Relaxed crystal structures

Al2OTe2 (P-3m1), relaxed in r2SCAN+rVV10:
{"group": "P-3m1", "cell": {"a": 4.093, "c": 9.371}, "sites": [["O", "1a", 0, 0, 0], ["Al", "2c", 0, 0, 0.1791], ["Te", "2d", "1/3", "2/3", 0.3081]]}

Al2Te2S (P-3m1), relaxed in r2SCAN+rVV10:
{"group": "P-3m1", "cell": {"a": 4.098, "c": 10.287}, "sites": [["S", "1a", 0, 0, 0], ["Al", "2c", 0, 0, 0.2072], ["Te", "2d", "1/3", "2/3", 0.3255]]}

AlSiNTe2 (P3m1), relaxed in r2SCAN+rVV10:
{"group": "P3m1", "cell": {"a": 4, "c": 9.372}, "sites": [["N", "1a", 0, 0, 0], ["Al", "1a", 0, 0, 0.1854], ["Si", "1a", 0, 0, 0.8325], ["Te", "1b", "1/3", "2/3", 0.3224], ["Te", "1c", "2/3", "1/3", 0.6884]]}

MgAlTe2I (I-42d), relaxed in r2SCAN+rVV10:
{"group": "I-42d", "cell": {"a": 5.994, "c": 37.855}, "sites": [["Al", "4a", 0, 0, 0], ["Al", "4b", 0, 0, 0.5], ["Mg", "8c", 0, 0, 0.1683], ["I", "8d", 0.7303, 0.25, 0.125], ["Te", "16e", 0.2731, 0.2271, 0.0417]]}

InAlOTe2 (Cm), relaxed in r2SCAN+rVV10:
{"group": "Cm", "cell": {"a": 7.298, "b": 4.223, "c": 9.585, "beta": 88.74}, "sites": [["O", "2a", 0.048, 0, 0], ["Al", "2a", 0.03, 0, 0.174], ["In", "2a", 0.004, 0, 0.7984], ["Te", "2a", 0.3602, 0, 0.2949], ["Te", "2a", 0.6769, 0, 0.656]]}

Al2Te2S (Cc), relaxed in r2SCAN+rVV10:
{"group": "Cc", "cell": {"a": 6.979, "b": 12.209, "c": 7.143, "beta": 108.67}, "sites": [["Al", "4a", 0, 0.0895, 0], ["Al", "4a", 0.0655, 0.2603, 0.5087], ["S", "4a", 0.168, 0.4062, 0.3863], ["Te", "4a", 0.1684, 0.2664, 0.8989], ["Te", "4a", 0.1858, 0.0751, 0.3868]]}

Al2Te2S (Cc), relaxed in r2SCAN+rVV10:
{"group": "Cc", "cell": {"a": 6.876, "b": 12.494, "c": 6.857, "beta": 108.49}, "sites": [["Al", "4a", 0, 0.0957, 0], ["Al", "4a", -0.0002, 0.2515, 0.527], ["Te", "4a", 0.1135, 0.4142, 0.3682], ["S", "4a", 0.1356, 0.2438, 0.8898], ["Te", "4a", 0.1585, 0.0833, 0.4011]]}
